Relaxed structures from a DFT study of trimethyl(pyrrolidino)silane adsorbed on β-Si3N4(0001) with 6.0 NH2 and 6.0 NH per nm²

They can include metastable forms and reference structures, such as a clean host or a free molecule. Learned potentials proposed many of the starting structures, and made any amorphous part.

A slab (C7H62N70Si46), relaxed in r2SCAN+rVV10 with the first 60 atoms held:
185
Lattice="13.1581 0 0 -6.5791 11.3953 0 0 0 33" pbc="T T F"
H 10.907 0.976 5
H 6.859 1.361 5
H 1.971 1.461 5
H 4.328 4.775 5
H 0.28 5.159 5
H 8.55 5.26 5
H -2.251 8.573 5
H 6.859 8.957 5
H 1.971 9.058 5
H 4.546 1.866 5.36
H -0.657 2.727 5.36
H 9.268 3.005 5.359
H -2.033 5.664 5.36
H 5.922 6.525 5.36
H 2.689 6.803 5.359
H 4.546 9.463 5.36
H -0.657 10.323 5.36
H -3.89 10.602 5.359
N 8.772 0 6.197
Si 10.487 0.212 6.197
Si 7.731 1.379 6.197
Si 1.52 2.207 6.197
N -0.203 2.392 6.197
N 4.609 2.426 6.197
N 8.752 2.779 6.197
N 2.193 3.798 6.197
Si 3.908 4.011 6.197
Si 1.152 5.177 6.197
Si 8.099 6.006 6.197
N -1.97 6.225 6.197
N 6.376 6.191 6.197
N 2.173 6.577 6.197
N -4.386 7.597 6.197
Si -2.672 7.809 6.197
Si 7.731 8.975 6.197
Si 1.52 9.804 6.197
N -0.203 9.989 6.197
N 4.609 10.023 6.197
N -4.406 10.375 6.197
N 4.386 0 7.649
N 10.985 1.02 7.649
N 1.97 1.372 7.649
N 6.782 1.406 7.649
Si 5.059 1.591 7.649
Si -1.152 2.42 7.649
Si 9.251 3.586 7.649
N -2.193 3.799 7.649
N 4.406 4.818 7.649
N 0.203 5.205 7.649
N 8.549 5.171 7.649
Si -1.52 5.389 7.649
Si 5.427 6.218 7.649
Si 2.672 7.384 7.649
N 4.386 7.597 7.649
N -2.173 8.617 7.649
N 1.97 8.969 7.649
N 6.782 9.003 7.649
Si 5.059 9.188 7.649
Si -1.152 10.017 7.649
Si -3.908 11.183 7.649
N 8.772 0 9.132
Si 10.494 0.2 9.103
Si 7.738 1.391 9.103
Si 1.506 2.208 9.102
N -0.219 2.392 9.094
N 4.618 2.413 9.096
N 8.76 2.793 9.095
N 2.193 3.799 9.132
Si 3.914 3.999 9.103
Si 1.159 5.189 9.102
Si 8.085 6.006 9.102
N -1.962 6.212 9.095
N 6.36 6.19 9.095
N 2.181 6.59 9.095
N -4.386 7.597 9.132
Si -2.665 7.797 9.102
Si 7.738 8.988 9.102
Si 1.506 9.805 9.102
N -0.219 9.989 9.095
N 4.617 10.009 9.095
N -4.399 10.389 9.095
N 4.386 0.001 10.648
N 10.993 1 10.557
N 1.953 1.377 10.557
N 6.796 1.421 10.559
Si 5.076 1.588 10.558
Si -1.164 2.408 10.554
Si 9.246 3.602 10.557
N -2.193 3.799 10.648
N 4.412 4.8 10.557
N 0.217 5.221 10.557
N 8.53 5.175 10.557
Si -1.504 5.386 10.556
Si 5.416 6.207 10.556
Si 2.667 7.4 10.556
N 4.385 7.596 10.647
N -2.167 8.6 10.557
N 1.95 8.972 10.556
N 6.794 9.018 10.557
Si 5.074 9.183 10.556
Si -1.164 10.006 10.556
Si -3.911 11.2 10.556
N -0.152 2.436 11.931
N 4.563 2.452 11.941
N 8.759 2.723 11.94
N 6.421 6.222 11.938
N -2.017 6.25 11.939
N 2.176 6.524 11.939
N -0.16 10.021 11.938
N 4.553 10.042 11.938
N -4.402 10.323 11.938
Si 10.476 0.226 12.024
Si 7.726 1.363 12.023
Si 1.54 2.212 12.019
Si 3.9 4.026 12.022
Si 1.146 5.162 12.02
Si 8.115 6.01 12.018
Si -2.681 7.824 12.02
Si 7.726 8.961 12.018
Si 1.534 9.806 12.017
N 2.196 3.801 12.186
N -4.385 7.598 12.184
N 2.192 11.393 12.186
H 4.15 1.82 12.626
H 9.524 2.664 12.612
H -0.487 3.126 12.603
H -2.437 5.617 12.62
H 2.933 6.479 12.62
H 6.081 6.898 12.62
H 4.127 9.407 12.611
H -3.646 10.278 12.62
H -0.498 10.7 12.62
N 10.946 1.134 13.407
N 6.728 1.298 13.435
N 2.087 1.378 13.431
H 11.93 1.363 13.447
N 4.341 4.928 13.43
N 0.143 5.089 13.427
N 8.673 5.173 13.424
N -2.241 8.726 13.428
N 6.721 8.899 13.424
N 2.084 8.967 13.427
H 8.355 4.223 13.548
H 1.764 8.015 13.545
H 6.052 9.647 13.537
H 1.774 0.425 13.554
H 6.065 2.048 13.565
H 5.322 5.13 13.563
H -0.527 5.832 13.565
H -1.262 8.935 13.56
H 10.619 0.807 14.314
H 7.243 1.112 14.286
H 1.996 1.909 14.287
H 3.912 4.6 14.283
H 0.63 4.859 14.282
H 8.602 5.699 14.284
H -2.67 8.401 14.283
H 7.215 8.71 14.285
H 1.976 9.501 14.278
H 4.319 9.4 15.033
H 9.517 3.024 15.15
H -0.617 2.696 15.256
H 5.912 11.123 15.592
H 2.227 11.164 15.646
C 4.522 9.509 16.101
C 9.462 3.051 16.241
C -0.645 2.669 16.347
N 10.669 0.414 16.439
H 5.123 8.655 16.417
C 5.201 10.848 16.379
H 8.484 2.67 16.547
H 2.445 8.929 16.545
H 9.52 4.096 16.553
C 2.814 11.096 16.578
H 0.18 2.045 16.701
H -0.466 3.686 16.709
C 3.206 9.646 16.861
Si 10.862 2.052 16.966
H 5.759 10.802 17.328
H 8.77 0.12 17.376
H 3.373 9.511 17.934
C 10.819 2.178 18.838
H 9.878 1.798 19.242
H 10.922 3.215 19.171
H 11.63 1.604 19.293

A slab (C7H62N70Si46), relaxed in r2SCAN+rVV10 with the first 60 atoms held:
185
Lattice="13.1581 0 0 -6.5791 11.3953 0 0 0 33" pbc="T T F"
H 10.907 0.976 5
H 6.859 1.361 5
H 1.971 1.461 5
H 4.328 4.775 5
H 0.28 5.159 5
H 8.55 5.26 5
H -2.251 8.573 5
H 6.859 8.957 5
H 1.971 9.058 5
H 4.546 1.866 5.36
H -0.657 2.727 5.36
H 9.268 3.005 5.359
H -2.033 5.664 5.36
H 5.922 6.525 5.36
H 2.689 6.803 5.359
H 4.546 9.463 5.36
H -0.657 10.323 5.36
H -3.89 10.602 5.359
N 8.772 0 6.197
Si 10.487 0.212 6.197
Si 7.731 1.379 6.197
Si 1.52 2.207 6.197
N -0.203 2.392 6.197
N 4.609 2.426 6.197
N 8.752 2.779 6.197
N 2.193 3.798 6.197
Si 3.908 4.011 6.197
Si 1.152 5.177 6.197
Si 8.099 6.006 6.197
N -1.97 6.225 6.197
N 6.376 6.191 6.197
N 2.173 6.577 6.197
N -4.386 7.597 6.197
Si -2.672 7.809 6.197
Si 7.731 8.975 6.197
Si 1.52 9.804 6.197
N -0.203 9.989 6.197
N 4.609 10.023 6.197
N -4.406 10.375 6.197
N 4.386 0 7.649
N 10.985 1.02 7.649
N 1.97 1.372 7.649
N 6.782 1.406 7.649
Si 5.059 1.591 7.649
Si -1.152 2.42 7.649
Si 9.251 3.586 7.649
N -2.193 3.799 7.649
N 4.406 4.818 7.649
N 0.203 5.205 7.649
N 8.549 5.171 7.649
Si -1.52 5.389 7.649
Si 5.427 6.218 7.649
Si 2.672 7.384 7.649
N 4.386 7.597 7.649
N -2.173 8.617 7.649
N 1.97 8.969 7.649
N 6.782 9.003 7.649
Si 5.059 9.188 7.649
Si -1.152 10.017 7.649
Si -3.908 11.183 7.649
N 8.772 0 9.132
Si 10.493 0.201 9.102
Si 7.738 1.39 9.102
Si 1.506 2.208 9.101
N -0.219 2.392 9.095
N 4.617 2.413 9.095
N 8.761 2.792 9.095
N 2.192 3.799 9.131
Si 3.913 3.999 9.102
Si 1.158 5.189 9.102
Si 8.085 6.006 9.102
N -1.963 6.211 9.094
N 6.359 6.19 9.096
N 2.181 6.591 9.095
N -4.386 7.597 9.132
Si -2.665 7.797 9.101
Si 7.737 8.987 9.102
Si 1.506 9.804 9.102
N -0.218 9.989 9.095
N 4.616 10.01 9.095
N -4.399 10.388 9.094
N 4.387 0 10.65
N 10.99 1.004 10.557
N 1.955 1.376 10.553
N 6.795 1.421 10.557
Si 5.075 1.588 10.557
Si -1.16 2.408 10.559
Si 9.247 3.602 10.557
N 4.409 4.801 10.557
N 0.215 5.221 10.556
N 8.53 5.174 10.557
Si -1.505 5.387 10.556
Si 5.414 6.206 10.557
Si 2.666 7.398 10.559
N -2.168 8.601 10.554
N 1.952 8.972 10.557
N 6.792 9.015 10.555
Si 5.073 9.184 10.556
Si -1.162 10.006 10.557
Si -3.911 11.198 10.555
N -2.192 3.799 10.653
N 4.385 7.596 10.651
N -0.153 2.414 11.941
N 4.566 2.454 11.94
N 8.754 2.727 11.941
N 6.418 6.214 11.941
N -2.03 6.254 11.935
N 2.175 6.519 11.943
N -0.155 10.017 11.941
N 4.563 10.051 11.938
N -4.407 10.319 11.933
Si 10.478 0.229 12.02
Si 7.723 1.365 12.02
Si 1.544 2.205 12.018
Si 3.898 4.025 12.021
Si 1.142 5.157 12.022
Si 8.112 6.008 12.018
Si -2.691 7.83 12.014
Si 7.718 8.961 12.018
Si 1.541 9.808 12.018
N 8.773 0.003 12.183
N 2.194 3.797 12.185
N 8.765 7.597 12.182
H 4.141 1.82 12.617
H 9.512 2.678 12.621
H -0.484 3.109 12.612
H -2.468 5.62 12.604
H 2.941 6.46 12.614
H 6.078 6.892 12.623
H 4.145 9.42 12.622
H -3.652 10.274 12.617
H -0.492 10.7 12.619
N 10.918 1.132 13.427
N 6.723 1.293 13.429
N 2.125 1.366 13.412
N 4.331 4.928 13.431
N 0.11 5.085 13.399
N 8.681 5.179 13.427
N -2.256 8.742 13.416
N 6.719 8.892 13.428
N 2.116 8.975 13.421
H 1.807 0.417 13.546
H -0.593 5.805 13.477
H 1.836 8.01 13.526
H -1.277 8.953 13.546
H 11.898 1.334 13.563
H 6.052 2.036 13.56
H 8.371 4.228 13.566
H 5.31 5.129 13.575
H 6.055 9.64 13.563
H 10.483 0.815 14.283
H 7.224 1.092 14.284
H 2.069 1.894 14.271
H 3.888 4.606 14.28
H 0.527 4.892 14.299
H 8.618 5.715 14.281
H -2.681 8.419 14.274
H 7.219 8.682 14.281
H 2.012 9.488 14.285
H 0.144 7.623 14.965
H 0.175 2.648 15.116
H 10.53 3.82 15.103
H -1.842 6.359 15.391
C -0.212 7.688 15.996
H 1.701 5.543 16.077
H -0.642 8.681 16.145
C 0.191 2.57 16.206
C 10.492 3.681 16.186
C -1.209 6.563 16.263
H 10.078 2.687 16.381
H -0.094 1.548 16.472
H 1.222 2.719 16.543
H 9.793 4.412 16.6
N -0.366 5.409 16.585
H 1.867 7.847 16.708
Si -0.97 3.834 16.948
C 1.004 5.838 16.879
C 0.923 7.363 16.964
H -1.876 6.836 17.097
H 1.383 5.397 17.808
H 0.648 7.666 17.979
C -1.071 3.538 18.798
H -1.443 2.534 19.021
H -0.092 3.635 19.275
H -1.743 4.255 19.276

A slab (C7H62N70Si46), relaxed in r2SCAN+rVV10 with the first 60 atoms held:
185
Lattice="13.1581 0 0 -6.5791 11.3953 0 0 0 33" pbc="T T F"
H 10.907 0.976 5
H 6.859 1.361 5
H 1.971 1.461 5
H 4.328 4.775 5
H 0.28 5.159 5
H 8.55 5.26 5
H -2.251 8.573 5
H 6.859 8.957 5
H 1.971 9.058 5
H 4.546 1.866 5.36
H -0.657 2.727 5.36
H 9.268 3.005 5.359
H -2.033 5.664 5.36
H 5.922 6.525 5.36
H 2.689 6.803 5.359
H 4.546 9.463 5.36
H -0.657 10.323 5.36
H -3.89 10.602 5.359
N 8.772 0 6.197
Si 10.487 0.212 6.197
Si 7.731 1.379 6.197
Si 1.52 2.207 6.197
N -0.203 2.392 6.197
N 4.609 2.426 6.197
N 8.752 2.779 6.197
N 2.193 3.798 6.197
Si 3.908 4.011 6.197
Si 1.152 5.177 6.197
Si 8.099 6.006 6.197
N -1.97 6.225 6.197
N 6.376 6.191 6.197
N 2.173 6.577 6.197
N -4.386 7.597 6.197
Si -2.672 7.809 6.197
Si 7.731 8.975 6.197
Si 1.52 9.804 6.197
N -0.203 9.989 6.197
N 4.609 10.023 6.197
N -4.406 10.375 6.197
N 4.386 0 7.649
N 10.985 1.02 7.649
N 1.97 1.372 7.649
N 6.782 1.406 7.649
Si 5.059 1.591 7.649
Si -1.152 2.42 7.649
Si 9.251 3.586 7.649
N -2.193 3.799 7.649
N 4.406 4.818 7.649
N 0.203 5.205 7.649
N 8.549 5.171 7.649
Si -1.52 5.389 7.649
Si 5.427 6.218 7.649
Si 2.672 7.384 7.649
N 4.386 7.597 7.649
N -2.173 8.617 7.649
N 1.97 8.969 7.649
N 6.782 9.003 7.649
Si 5.059 9.188 7.649
Si -1.152 10.017 7.649
Si -3.908 11.183 7.649
N 8.772 -0.001 9.133
Si 10.493 0.201 9.102
Si 7.738 1.39 9.102
Si 1.506 2.209 9.102
N -0.219 2.392 9.095
N 4.617 2.413 9.094
N 8.761 2.792 9.095
N 2.192 3.799 9.133
Si 3.914 3.999 9.103
Si 1.158 5.19 9.104
Si 8.085 6.006 9.102
N -1.961 6.211 9.095
N 6.36 6.19 9.094
N 2.181 6.59 9.095
N -4.386 7.597 9.133
Si -2.665 7.797 9.101
Si 7.737 8.987 9.102
Si 1.506 9.804 9.103
N -0.219 9.989 9.095
N 4.616 10.01 9.094
N -4.4 10.389 9.094
N 4.385 0.001 10.647
N 10.99 1.003 10.557
N 1.953 1.377 10.555
N 6.794 1.42 10.556
Si 5.074 1.587 10.556
Si -1.161 2.408 10.559
Si 9.248 3.601 10.557
N 4.413 4.8 10.557
N 0.217 5.221 10.561
N 8.531 5.174 10.557
Si -1.503 5.387 10.558
Si 5.415 6.207 10.554
Si 2.665 7.397 10.559
N 4.384 7.596 10.647
N -2.168 8.601 10.553
N 1.949 8.97 10.558
N 6.792 9.017 10.556
Si 5.072 9.183 10.555
Si -1.164 10.007 10.555
Si -3.913 11.199 10.554
N -2.192 3.799 10.652
N -0.153 2.42 11.941
N 4.562 2.45 11.938
N 8.755 2.722 11.939
N 6.423 6.228 11.934
N -2.034 6.253 11.935
N 2.179 6.518 11.942
N -0.16 10.019 11.937
N 4.557 10.047 11.937
N -4.406 10.321 11.934
Si 10.471 0.224 12.016
Si 7.721 1.362 12.02
Si 1.544 2.207 12.021
Si 3.903 4.026 12.023
Si 1.146 5.157 12.029
Si 8.115 6.011 12.017
Si -2.688 7.832 12.016
Si 7.719 8.963 12.019
Si 1.533 9.803 12.02
N 2.199 3.797 12.196
N 8.768 7.6 12.188
N 2.189 11.393 12.184
H 4.141 1.817 12.617
H 9.513 2.673 12.619
H -0.482 3.117 12.611
H -2.477 5.617 12.599
H 2.94 6.47 12.62
H 6.084 6.91 12.612
H 4.139 9.413 12.619
H -3.649 10.277 12.615
H -0.499 10.699 12.617
N 10.92 1.129 13.42
N 6.721 1.294 13.428
N 2.112 1.362 13.416
N 4.365 4.934 13.418
N 0.112 5.093 13.404
N 8.671 5.172 13.426
N -2.248 8.748 13.414
N 6.719 8.896 13.428
N 2.091 8.969 13.429
H 1.79 0.414 13.547
H 11.906 1.323 13.518
H 8.359 4.217 13.54
H 5.347 5.151 13.511
H -0.601 5.806 13.454
H 1.79 8.012 13.549
H 6.051 2.039 13.559
H -1.269 8.953 13.55
H 6.051 9.642 13.562
H 10.531 0.776 14.285
H 7.22 1.09 14.283
H 2.069 1.889 14.276
H 3.977 4.604 14.29
H 0.507 4.915 14.319
H 8.572 5.697 14.284
H -2.685 8.444 14.273
H 7.215 8.682 14.282
H 2.01 9.496 14.287
H -2.305 6.325 14.957
H -0.229 2.176 15.161
H 2.377 3.813 15.248
H -0.183 7.263 15.3
H -1.868 4.111 15.596
C -1.99 6.273 15.999
C -0.106 1.987 16.229
C -0.707 7.091 16.243
H 0.483 1.073 16.34
C 2.452 3.666 16.33
C -1.628 4.821 16.391
H 3.089 2.796 16.511
N -0.185 4.844 16.639
H -2.817 6.638 16.612
H 12.062 1.8 16.653
H 2.959 4.538 16.749
H -0.903 8.062 16.701
Si 0.736 3.438 17.043
C 0.135 6.176 17.133
H 1.207 6.376 17.056
H -2.194 4.526 17.29
H -0.156 6.308 18.191
C 0.864 3.161 18.891
H 1.448 2.265 19.12
H -0.124 3.036 19.341
H 1.35 4.004 19.389
